Relaxed structures from a DFT study of Zr(NEtMe)4 adsorbed on bare α-Al2O3(0001)

They can include metastable forms and reference structures, such as a clean host or a free molecule. Learned potentials proposed many of the starting structures, and made any amorphous part.

A slab (Al56C12H32N4O84Zr), relaxed in r2SCAN+rVV10 with the first 35 atoms held:
189
Lattice="12.5758 0 0 -6.2879 10.891 0 0 0 31" pbc="T T F"
Al 0.001 0 5
Al 8.085 1.556 5
Al 3.594 3.112 5
Al -0.897 4.668 5
Al 7.187 6.224 5
Al 2.696 7.78 5
Al -1.796 9.335 5
O 11.002 0.59 5.137
O 1.299 1.069 5.137
O 3.871 1.453 5.137
O 6.511 2.146 5.137
O 9.383 2.625 5.137
O -0.621 3.009 5.137
O 2.019 3.702 5.137
O 4.892 4.181 5.137
O 7.464 4.565 5.137
O -2.472 5.258 5.137
O 0.401 5.737 5.137
O 2.972 6.121 5.137
O 5.612 6.814 5.137
O -4.091 7.293 5.137
O -1.519 7.677 5.137
O 1.121 8.369 5.137
O 3.994 8.848 5.137
O 6.565 9.233 5.137
O -3.37 9.925 5.137
O -0.498 10.404 5.137
O 2.074 10.789 5.137
Al 5.391 1.038 6.002
Al 0.899 2.594 6.002
Al 8.984 4.149 6.002
Al 4.492 5.705 6.002
Al 0.001 7.261 6.002
Al -4.49 8.817 6.002
Al 3.594 10.373 6.002
Al 2.696 0.519 6.284
Al 10.78 2.075 6.283
Al 6.289 3.631 6.283
Al 1.796 5.185 6.283
Al -2.695 6.742 6.283
Al 5.392 8.298 6.284
Al 0.899 9.856 6.283
O 4.28 0.065 7.279
O 6.793 0.555 7.284
O 9.59 0.933 7.283
O -0.216 1.615 7.283
O 2.298 2.118 7.279
O 5.101 2.492 7.283
O 7.873 3.176 7.274
O 10.382 3.674 7.272
O 0.616 4.049 7.283
O 3.377 4.734 7.28
O 5.896 5.232 7.282
O 8.696 5.598 7.273
O -1.111 6.283 7.282
O 1.406 6.786 7.288
O 4.202 7.16 7.289
O 6.967 7.844 7.283
O -3.086 8.34 7.283
O -0.282 8.713 7.28
O 2.479 9.394 7.289
O 4.992 9.892 7.281
O -4.778 10.265 7.279
Al 8.081 1.563 8.177
Al 3.588 3.116 8.167
Al -0.901 4.66 8.175
Al 7.195 6.224 8.176
Al 2.696 7.779 8.19
Al -1.79 9.339 8.165
Al 6.289 10.884 8.168
Al 5.397 1.043 8.605
Al 0.893 2.597 8.606
Al 8.983 4.148 8.571
Al 4.497 5.708 8.574
Al 0.003 7.257 8.57
Al -4.491 8.809 8.605
Al 3.59 10.374 8.574
O 6.707 2.041 9.444
O -0.63 3.232 9.441
O 8.298 7.175 9.443
O 8.376 0.097 9.491
O 11.168 0.467 9.473
O 1.131 0.958 9.463
O 3.86 1.655 9.466
O 9.203 2.542 9.483
O 2.208 3.567 9.489
O 4.704 4.098 9.472
O 7.483 4.765 9.483
O -2.311 5.14 9.484
O 0.221 5.651 9.487
O 2.997 6.32 9.5
O 5.778 6.701 9.489
O -1.495 7.881 9.47
O 1.28 8.249 9.502
O 3.809 8.77 9.502
O 6.588 9.461 9.492
O -3.191 9.834 9.462
O -0.708 10.312 9.492
Al 2.694 0.52 10.378
Al 10.798 2.079 10.464
Al 6.287 3.616 10.461
Al 1.797 5.154 10.491
Al -2.705 6.751 10.461
Al 5.42 8.311 10.496
Al 0.874 9.875 10.496
Al 0.02 0.014 10.75
Al 3.595 3.088 10.749
Al -1.818 9.346 10.742
Al 8.063 1.553 10.76
Al -0.882 4.648 10.756
Al 7.195 6.244 10.759
Al 2.696 7.78 10.778
O -0.365 1.551 11.536
O 5.123 2.662 11.539
O -2.946 8.238 11.534
O 6.921 0.461 11.606
O 9.602 1.148 11.617
O 7.682 3.08 11.623
O -2.007 3.555 11.632
O 0.639 4.206 11.588
O 3.203 4.607 11.641
O 6.074 5.115 11.617
O 8.707 5.819 11.631
O -1.3 6.183 11.613
O 1.579 6.656 11.632
Al -0.001 7.26 11.628
O 4.226 7.374 11.634
O 6.82 7.778 11.598
O -0.306 8.927 11.635
O 2.281 9.307 11.634
O 5.188 9.805 11.643
Al 3.592 10.375 11.645
O 2.502 1.957 11.719
Al 8.988 4.152 11.651
Al 4.493 5.704 11.651
O -4.743 10.513 11.718
O -2.254 10.859 11.716
Al 5.392 1.064 12.096
Al 0.881 2.588 12.103
Al -4.467 8.794 12.089
Zr 2.688 0.491 13.632
H -0.551 10.035 13.688
H 4.871 3.141 13.793
H 0.509 4.909 13.807
N 4.905 1.078 13.922
N 1.007 2.143 13.936
N -4.205 9.12 13.945
H 7.281 2.441 14.026
H -1.104 2.499 13.995
H -2.198 8.53 14.01
H 6.256 9.31 14.027
H 11.933 0.816 14.069
H -3.32 7.206 14.051
H 2.551 3.522 14.247
H 6.848 7.677 14.273
C -0.36 1.813 14.413
C 5.176 2.407 14.542
C -3.142 8.212 14.457
C 7.052 8.73 14.503
C -0.66 10.789 14.474
C 1.595 3.261 14.718
H 6.643 0.168 14.772
C 0.737 4.521 14.8
C 6.637 2.661 14.882
H 6.763 3.718 15.126
H -0.197 4.336 15.333
H 1.289 5.287 15.35
H -1.163 10.323 15.322
H 4.554 2.572 15.421
H -0.42 1.851 15.501
H 0.803 0.016 15.554
H 6.992 8.859 15.582
N 2.825 0.61 15.739
H 6.975 2.079 15.742
H 1.823 2.907 15.727
C -3.004 8.129 15.966
H -2.155 7.487 16.211
C 1.534 0.281 16.315
H -3.887 7.694 16.437
H -2.828 9.111 16.403
H 4.768 0.931 16.474
C 3.754 0.826 16.844
H 1.099 1.115 16.88
H -4.678 10.315 17.002
H 3.494 2.968 17.198
H -2.531 10.819 17.486
C 3.459 2.026 17.749
H 2.485 1.955 18.234
H 4.213 2.072 18.538

A slab (Al56C12H32N4O84Zr), relaxed in r2SCAN+rVV10 with the first 35 atoms held:
189
Lattice="12.5758 0 0 -6.2879 10.891 0 0 0 31" pbc="T T F"
Al 0.001 0 5
Al 8.085 1.556 5
Al 3.594 3.112 5
Al -0.897 4.668 5
Al 7.187 6.224 5
Al 2.696 7.78 5
Al -1.796 9.335 5
O 11.002 0.59 5.137
O 1.299 1.069 5.137
O 3.871 1.453 5.137
O 6.511 2.146 5.137
O 9.383 2.625 5.137
O -0.621 3.009 5.137
O 2.019 3.702 5.137
O 4.892 4.181 5.137
O 7.464 4.565 5.137
O -2.472 5.258 5.137
O 0.401 5.737 5.137
O 2.972 6.121 5.137
O 5.612 6.814 5.137
O -4.091 7.293 5.137
O -1.519 7.677 5.137
O 1.121 8.369 5.137
O 3.994 8.848 5.137
O 6.565 9.233 5.137
O -3.37 9.925 5.137
O -0.498 10.404 5.137
O 2.074 10.789 5.137
Al 5.391 1.038 6.002
Al 0.899 2.594 6.002
Al 8.984 4.149 6.002
Al 4.492 5.705 6.002
Al 0.001 7.261 6.002
Al -4.49 8.817 6.002
Al 3.594 10.373 6.002
Al 2.696 0.519 6.284
Al 10.781 2.076 6.283
Al 6.289 3.63 6.284
Al 1.796 5.185 6.284
Al -2.695 6.742 6.283
Al 5.393 8.298 6.283
Al 0.899 9.856 6.282
O 4.279 0.065 7.279
O 6.793 0.557 7.282
O 9.591 0.934 7.28
O -0.216 1.616 7.283
O 2.297 2.118 7.279
O 5.1 2.493 7.285
O 7.872 3.177 7.273
O 10.382 3.674 7.273
O 0.615 4.049 7.283
O 3.378 4.734 7.282
O 5.895 5.231 7.284
O 8.696 5.598 7.274
O -1.111 6.283 7.282
O 1.406 6.785 7.289
O 4.202 7.159 7.288
O 6.966 7.843 7.285
O -3.086 8.34 7.283
O -0.282 8.712 7.279
O 2.48 9.394 7.286
O 4.993 9.892 7.28
O -4.777 10.265 7.278
Al 8.081 1.564 8.173
Al 3.586 3.114 8.171
Al -0.901 4.661 8.176
Al 7.195 6.223 8.178
Al 2.697 7.78 8.188
Al -1.79 9.339 8.165
Al -6.285 10.885 8.165
Al 5.396 1.044 8.606
Al 0.892 2.598 8.607
Al 8.982 4.151 8.573
Al 4.496 5.704 8.571
Al 0.001 7.255 8.573
Al -4.489 8.809 8.605
Al 3.591 10.376 8.57
O 6.704 2.045 9.445
O -0.63 3.231 9.445
O 8.297 7.175 9.446
O 8.378 0.098 9.481
O 11.17 0.471 9.471
O 1.129 0.958 9.462
O 3.86 1.657 9.468
O 9.201 2.543 9.48
O 2.205 3.567 9.489
O 4.705 4.097 9.481
O 7.483 4.764 9.487
O -2.31 5.142 9.485
O 0.22 5.649 9.487
O 2.998 6.32 9.502
O 5.775 6.698 9.491
O -1.497 7.882 9.472
O 1.282 8.249 9.498
O 3.809 8.771 9.497
O 6.59 9.462 9.489
O -3.191 9.833 9.464
O -0.707 10.309 9.484
Al 2.695 0.521 10.378
Al 10.796 2.082 10.46
Al 6.281 3.611 10.477
Al 1.791 5.152 10.493
Al -2.705 6.754 10.465
Al 5.42 8.312 10.488
Al 0.874 9.874 10.481
Al 0.025 0.019 10.744
Al -1.816 9.348 10.745
Al 8.064 1.558 10.751
Al 3.59 3.082 10.758
Al -0.886 4.652 10.76
Al 7.197 6.243 10.76
Al 2.695 7.78 10.776
O -2.941 8.239 11.548
O 6.925 0.459 11.579
O 9.6 1.15 11.607
O -0.372 1.545 11.55
O 5.112 2.652 11.569
O 7.679 3.076 11.632
O -2.013 3.555 11.63
O 0.628 4.21 11.601
O 3.202 4.613 11.627
O 6.074 5.116 11.62
Al 4.494 5.708 11.614
O 8.707 5.82 11.634
O -1.3 6.188 11.615
O 1.578 6.659 11.633
Al -0.001 7.265 11.648
O 4.226 7.379 11.631
O 6.818 7.781 11.594
O -0.302 8.932 11.636
O 2.282 9.311 11.627
O 5.187 9.807 11.626
Al 3.593 10.379 11.635
O 2.476 1.958 11.714
Al 8.982 4.153 11.662
O -4.734 10.519 11.715
O -2.249 10.865 11.703
Al 5.404 1.043 12.106
Al 0.853 2.593 12.129
Al -4.467 8.793 12.094
H 6.271 9.538 13.536
Zr 2.686 0.517 13.623
H 10.906 2.036 13.681
H 1.168 10.507 13.673
H 2.946 3.529 13.836
H 1.456 4.432 13.937
H -2.55 8.01 13.898
N -4.268 9.202 13.924
N 4.999 1.028 13.95
N 1.186 2.308 13.978
H 11.636 0.491 14.063
H 6.495 7.116 14.128
H -1.186 9.832 14.093
H 6.625 2.394 14.155
H 5.043 3.13 14.232
C 1.965 3.54 14.317
C 6.878 9.229 14.394
C 11.409 1.477 14.468
C 5.607 2.247 14.532
C -3.344 8.268 14.602
C -0.776 10.697 14.628
C 0.741 10.545 14.675
H -3.848 7.333 14.857
C 6.326 7.896 14.874
C 0.079 2.192 14.962
H 5.248 7.999 15.008
H 7.496 0.465 15.237
H 0.98 9.609 15.185
H 6.725 9.988 15.165
H 10.721 1.349 15.308
H -0.212 3.208 15.256
H 2.086 3.641 15.393
H -2.892 8.68 15.502
H 5.652 2.195 15.621
H -1.18 10.668 15.644
N 2.675 0.365 15.737
H 3.508 2.306 15.66
H 6.757 7.58 15.826
H 0.469 1.703 15.862
C 3.194 1.56 16.38
H -4.509 9.47 16.386
C -4.104 10.383 16.802
H 4.071 1.347 17.003
H 2.441 2.027 17.034
H -4.943 10.884 17.319
H -2.179 9.554 17.411
C -3.075 9.984 17.864
H -3.515 9.229 18.52
H -2.768 10.82 18.492

The free adsorbate (C12H32N4Zr), relaxed in r2SCAN+rVV10:
49
C12H32N4Zr
Zr -0.159 -0.15 0.012
C -1.231 3.827 -0.763
C -1.651 2.567 -0.011
N -1.399 1.328 -0.725
C -2.223 1.168 -1.906
H -0.168 3.787 -1.012
H -1.792 3.948 -1.69
H -1.407 4.715 -0.152
H -2.721 2.643 0.249
H -1.11 2.533 0.943
H -2.08 0.172 -2.333
H -3.294 1.281 -1.671
H -1.984 1.893 -2.694
C 2.968 0.766 -2.7
C 2.284 1.319 -1.451
N 1.766 0.3 -0.559
C 2.801 -0.469 0.108
H 2.277 0.134 -3.262
H 3.847 0.17 -2.448
H 3.297 1.58 -3.349
H 2.996 1.966 -0.91
H 1.448 1.956 -1.757
H 3.506 0.18 0.65
H 3.386 -1.092 -0.581
H 2.353 -1.146 0.846
C -0.622 1.54 3.755
C 0.356 0.831 2.821
N -0.214 -0.278 2.078
C -0.589 -1.4 2.909
H -0.961 0.876 4.551
H -1.501 1.881 3.204
H -0.149 2.405 4.225
H 0.755 1.563 2.102
H 1.226 0.488 3.407
H -0.891 -2.245 2.286
H -1.428 -1.175 3.582
H 0.25 -1.736 3.539
C 0.316 -4.27 -0.83
C 0.058 -2.959 -1.569
N -0.653 -1.97 -0.786
C -2.038 -2.299 -0.513
H 0.889 -4.957 -1.455
H -0.615 -4.77 -0.56
H 0.88 -4.084 0.086
H -0.497 -3.171 -2.498
H 1.016 -2.522 -1.87
H -2.16 -3.19 0.117
H -2.613 -2.46 -1.438
H -2.529 -1.471 0.023
